Relaxed structures: F-43m GaSb(110) on I4/mmm OsAl2(001)

3 cells of GaSb(110) on 8 of OsAl2(001), with [001] along [010]; the film is strained by +3.1% and −2.8% in the plane and −0.5% along its normal. The learned potential PET-MAD placed the film on the substrate, for up to three pairs of terminations. DFT then relaxed up to 6 Å on each side of the interface, with the rest of the substrate held and the rest of the film rigid, and the same atoms of each slab alone.

The interface (96 Al, 33 Ga, 48 Os and 33 Sb atoms), relaxed in r2SCAN+rVV10:
210
Lattice="6.2982 0 0 0 12.5964 0 0 0 61.44" pbc="T T F"
Al 0.006 0.002 6.952
Al 3.155 0.002 6.952
Al 0.006 3.151 6.952
Al 3.155 3.151 6.952
Al 0.006 6.3 6.952
Al 3.155 6.3 6.952
Al 0.006 9.449 6.952
Al 3.155 9.449 6.952
Os 1.58 1.575 8.267
Os 4.729 1.575 8.267
Os 1.58 4.724 8.267
Os 4.729 4.724 8.267
Os 1.58 7.873 8.267
Os 4.729 7.873 8.267
Os 1.58 11.022 8.267
Os 4.729 11.022 8.267
Al 0.004 0.001 9.587
Al 3.153 0.001 9.587
Al 0.004 3.15 9.587
Al 3.153 3.15 9.587
Al 0.004 6.299 9.587
Al 3.153 6.299 9.587
Al 0.004 9.448 9.587
Al 3.153 9.448 9.587
Al 1.576 1.575 11.067
Al 4.726 1.575 11.067
Al 1.576 4.724 11.067
Al 4.726 4.724 11.067
Al 1.576 7.874 11.067
Al 4.726 7.874 11.067
Al 1.576 11.023 11.067
Al 4.726 11.023 11.067
Os 0 0 12.372
Os 3.149 0 12.372
Os 0 3.149 12.372
Os 3.149 3.149 12.372
Os 0 6.298 12.372
Os 3.149 6.298 12.372
Os 0 9.447 12.372
Os 3.149 9.447 12.372
Al 1.575 1.575 13.709
Al 4.724 1.575 13.709
Al 1.575 4.724 13.709
Al 4.724 4.724 13.709
Al 1.575 7.873 13.709
Al 4.724 7.873 13.709
Al 1.575 11.022 13.709
Al 4.724 11.022 13.709
Al 0 0 15.177
Al 3.149 0 15.177
Al 0 3.149 15.177
Al 3.149 3.149 15.177
Al 0 6.298 15.177
Al 3.149 6.298 15.177
Al 0 9.447 15.177
Al 3.149 9.447 15.177
Os 1.575 1.575 16.514
Os 4.724 1.575 16.514
Os 1.575 4.724 16.514
Os 4.724 4.724 16.514
Os 1.575 7.873 16.514
Os 4.724 7.873 16.514
Os 1.575 11.022 16.514
Os 4.724 11.022 16.514
Al 0 0 17.851
Al 3.149 0 17.851
Al 0 3.149 17.851
Al 3.149 3.149 17.851
Al 0 6.298 17.851
Al 3.149 6.298 17.851
Al 0 9.447 17.851
Al 3.149 9.447 17.851
Al 1.575 1.575 19.32
Al 4.724 1.575 19.32
Al 1.575 4.724 19.32
Al 4.724 4.724 19.32
Al 1.575 7.873 19.32
Al 4.724 7.873 19.32
Al 1.575 11.022 19.32
Al 4.724 11.022 19.32
Os 0 0 20.657
Os 3.149 0 20.657
Os 0 3.149 20.657
Os 3.149 3.149 20.657
Os 0 6.298 20.657
Os 3.149 6.298 20.657
Os 0 9.447 20.657
Os 3.149 9.447 20.657
Al 1.575 1.575 21.994
Al 4.724 1.575 21.994
Al 1.575 4.724 21.994
Al 4.724 4.724 21.994
Al 1.575 7.873 21.994
Al 4.724 7.873 21.994
Al 1.575 11.022 21.994
Al 4.724 11.022 21.994
Al 0 0 23.462
Al 3.149 0 23.462
Al 0 3.149 23.462
Al 3.149 3.149 23.462
Al 0 6.298 23.462
Al 3.149 6.298 23.462
Al 0 9.447 23.462
Al 3.149 9.447 23.462
Os 1.575 1.575 24.799
Os 4.724 1.575 24.799
Os 1.575 4.724 24.799
Os 4.724 4.724 24.799
Os 1.575 7.873 24.799
Os 4.724 7.873 24.799
Os 1.575 11.022 24.799
Os 4.724 11.022 24.799
Al 3.15 3.149 26.142
Al 3.15 9.447 26.142
Al 0.006 0 26.156
Al 3.14 0 26.153
Al 0 3.151 26.151
Al 3.157 6.298 26.153
Al 6.295 6.298 26.157
Al 0 9.445 26.151
Al 1.578 1.6 27.626
Al 4.715 1.572 27.628
Al 1.587 4.721 27.623
Al 4.718 4.701 27.629
Al 1.587 7.875 27.624
Al 4.718 7.895 27.63
Al 1.578 10.996 27.626
Al 4.715 11.024 27.63
Os 0.022 -0.001 28.849
Os 6.289 6.298 28.844
Os 3.108 0 28.873
Os 3.149 3.143 28.929
Os 0.001 3.151 28.884
Os 3.182 6.297 28.857
Os 0.001 9.444 28.884
Os 3.15 9.452 28.929
Al 4.719 1.468 30.309
Al 1.605 4.805 30.312
Al 1.605 7.789 30.311
Al 4.717 11.129 30.313
Al 1.597 1.599 30.351
Al 4.679 4.726 30.359
Al 4.679 7.869 30.359
Al 1.597 10.995 30.351
Ga 5.28 12.583 32.627
Ga 5.447 4.298 32.687
Sb 1.12 6.29 32.69
Ga 5.45 8.283 32.687
Sb 0.73 2.066 32.838
Sb 0.737 10.511 32.839
Ga 2.359 2.091 34.943
Sb 4.015 4.168 34.932
Sb 4.019 8.403 34.934
Ga 2.363 10.48 34.945
Sb 3.924 12.585 34.904
Ga 2.477 6.287 34.958
Ga 5.512 12.583 37.045
Sb 0.818 2.083 37.086
Ga 5.541 4.183 37.085
Sb 0.84 6.284 37.052
Ga 5.543 8.386 37.087
Sb 0.819 10.486 37.086
Ga 2.379 2.086 39.216
Sb 3.972 4.184 39.216
Ga 2.379 6.284 39.216
Sb 3.972 8.383 39.216
Ga 2.379 10.483 39.216
Sb 3.972 12.582 39.216
Sb 0.823 2.085 41.365
Ga 5.528 4.185 41.365
Sb 0.823 6.284 41.365
Ga 5.528 8.384 41.365
Sb 0.823 10.482 41.365
Ga 5.528 12.583 41.365
Ga 2.379 2.086 43.514
Sb 3.972 4.184 43.514
Ga 2.379 6.284 43.514
Sb 3.972 8.383 43.514
Ga 2.379 10.483 43.514
Sb 3.972 12.582 43.514
Sb 0.823 2.085 45.663
Ga 5.528 4.185 45.663
Sb 0.823 6.284 45.663
Ga 5.528 8.384 45.663
Sb 0.823 10.482 45.663
Ga 5.528 12.583 45.663
Ga 2.379 2.086 47.812
Sb 3.972 4.184 47.812
Ga 2.379 6.284 47.812
Sb 3.972 8.383 47.812
Ga 2.379 10.483 47.812
Sb 3.972 12.582 47.812
Ga 5.536 4.191 49.947
Ga 5.536 8.39 49.947
Ga 5.536 12.589 49.947
Sb 0.84 2.091 49.978
Sb 0.84 6.29 49.978
Sb 0.84 10.489 49.978
Sb 3.953 4.195 52.079
Sb 3.953 8.394 52.079
Sb 3.953 12.593 52.079
Ga 2.348 2.096 52.2
Ga 2.348 6.295 52.2
Ga 2.348 10.494 52.2
Ga 5.987 4.19 53.722
Ga 5.987 8.389 53.722
Ga 5.987 12.588 53.722
Sb 1.014 2.09 54.512
Sb 1.014 6.289 54.512
Sb 1.014 10.488 54.512

The strained slab of F-43m GaSb(110) alone (33 Ga and 33 Sb atoms), relaxed in r2SCAN+rVV10:
66
Lattice="6.2982 0 0 0 12.5964 0 0 0 35.84" pbc="T T F"
Sb 1.022 2.075 6.923
Sb 1.022 6.273 6.923
Sb 1.021 10.472 6.923
Ga 5.995 4.174 7.714
Ga 5.996 8.372 7.714
Ga 5.996 12.572 7.714
Ga 2.357 2.081 9.234
Ga 2.357 6.279 9.234
Ga 2.358 10.477 9.233
Sb 3.96 4.179 9.354
Sb 3.961 8.378 9.354
Sb 3.96 12.577 9.354
Sb 0.852 2.075 11.457
Ga 5.548 4.175 11.486
Sb 0.853 6.274 11.457
Ga 5.548 8.373 11.487
Sb 0.853 10.472 11.456
Ga 5.547 12.572 11.487
Ga 2.388 2.069 13.622
Sb 3.982 4.168 13.622
Ga 2.388 6.268 13.622
Sb 3.982 8.367 13.622
Ga 2.388 10.467 13.622
Sb 3.982 12.565 13.622
Sb 0.833 2.068 15.771
Ga 5.537 4.169 15.771
Sb 0.833 6.267 15.771
Ga 5.537 8.367 15.771
Sb 0.833 10.466 15.771
Ga 5.537 12.566 15.771
Ga 2.388 2.069 17.92
Sb 3.982 4.168 17.92
Ga 2.388 6.268 17.92
Sb 3.982 8.367 17.92
Ga 2.388 10.467 17.92
Sb 3.982 12.565 17.92
Sb 0.833 2.068 20.069
Ga 5.537 4.169 20.069
Sb 0.833 6.267 20.069
Ga 5.537 8.367 20.069
Sb 0.833 10.466 20.069
Ga 5.537 12.566 20.069
Ga 2.388 2.069 22.218
Sb 3.982 4.168 22.218
Ga 2.388 6.268 22.218
Sb 3.982 8.367 22.218
Ga 2.388 10.467 22.218
Sb 3.982 12.565 22.218
Sb 0.85 2.075 24.384
Ga 5.546 4.175 24.353
Sb 0.85 6.274 24.384
Ga 5.546 8.373 24.353
Sb 0.85 10.473 24.384
Ga 5.546 12.572 24.353
Sb 3.962 4.179 26.485
Sb 3.962 8.378 26.485
Sb 3.962 12.576 26.485
Ga 2.357 2.08 26.606
Ga 2.357 6.279 26.606
Ga 2.357 10.478 26.606
Ga 5.996 4.174 28.128
Ga 5.996 8.372 28.128
Ga 5.996 12.571 28.128
Sb 1.024 2.074 28.918
Sb 1.024 6.273 28.918
Sb 1.024 10.472 28.918
